Relaxed surfaces of CsSnCuS3 (P2221)

Miller indices refer to the conventional cell with roughly a = 5.5 Å, b = 10.1 Å, c = 5.5 Å. A slab's termination, or an adsorbate's site, needn't be the most stable one. Unless it was free, the lattice is the bulk crystal's, which may come from another functional.

A (100) slab (4 Cs, 4 Cu, 12 S and 4 Sn atoms), relaxed in r2SCAN+rVV10:
24
Lattice="5.4987 0 0 0 9.9153 0 0 0 27.3552" pbc="T T F"
Cs 5.431 4.744 9.013
S 2.993 7.138 9.366
Cu 1.429 8.55 9.354
S 5.409 0.118 9.501
S 2.64 2.745 9.459
Sn 1.388 1.523 10.972
Sn 4.129 8.521 10.989
Cs 2.759 4.954 12.245
S 0.07 7.165 12.277
S 5.456 2.773 12.38
S 2.729 0.019 12.484
Cu 4.11 1.471 13.688
Cu 1.361 8.445 13.668
S 5.478 9.897 14.871
S 2.707 7.142 14.975
S 2.819 2.75 15.078
Cs 0.01 4.962 15.11
Sn 1.379 1.394 16.367
Sn 4.138 8.392 16.383
S 5.389 7.17 17.896
S 2.659 9.798 17.854
Cu 4.178 1.366 18.001
S 0.244 2.777 17.99
Cs 2.681 5.171 18.342

A (100) slab (4 Cs, 4 Cu, 12 S and 4 Sn atoms), relaxed in r2SCAN+rVV10 with the first 12 atoms held:
24
Lattice="5.4987 0 0 0 9.9153 0 0 0 26.1289" pbc="T T F"
Sn 1.375 1.431 10.934
Sn 4.124 8.484 10.934
S 5.472 2.732 12.336
Cs 2.749 4.958 12.324
S 0.027 7.183 12.336
S 2.749 0 12.451
Cu 4.124 1.45 13.678
Cu 1.375 8.466 13.678
S 0 0 14.904
S 2.777 2.732 15.019
Cs 0 4.958 15.031
S 2.722 7.183 15.019
Cu 3.95 1.374 8.945
Cu 1.548 8.542 8.945
S 2.452 2.8 9.179
S 3.047 7.115 9.179
S 0 0 9.316
Cs 0 4.958 9.35
Sn 1.407 1.437 16.5
Sn 4.091 8.478 16.5
S 0.126 2.857 17.783
S 5.373 7.059 17.783
S 2.749 0 17.885
Cs 2.749 4.958 18.517
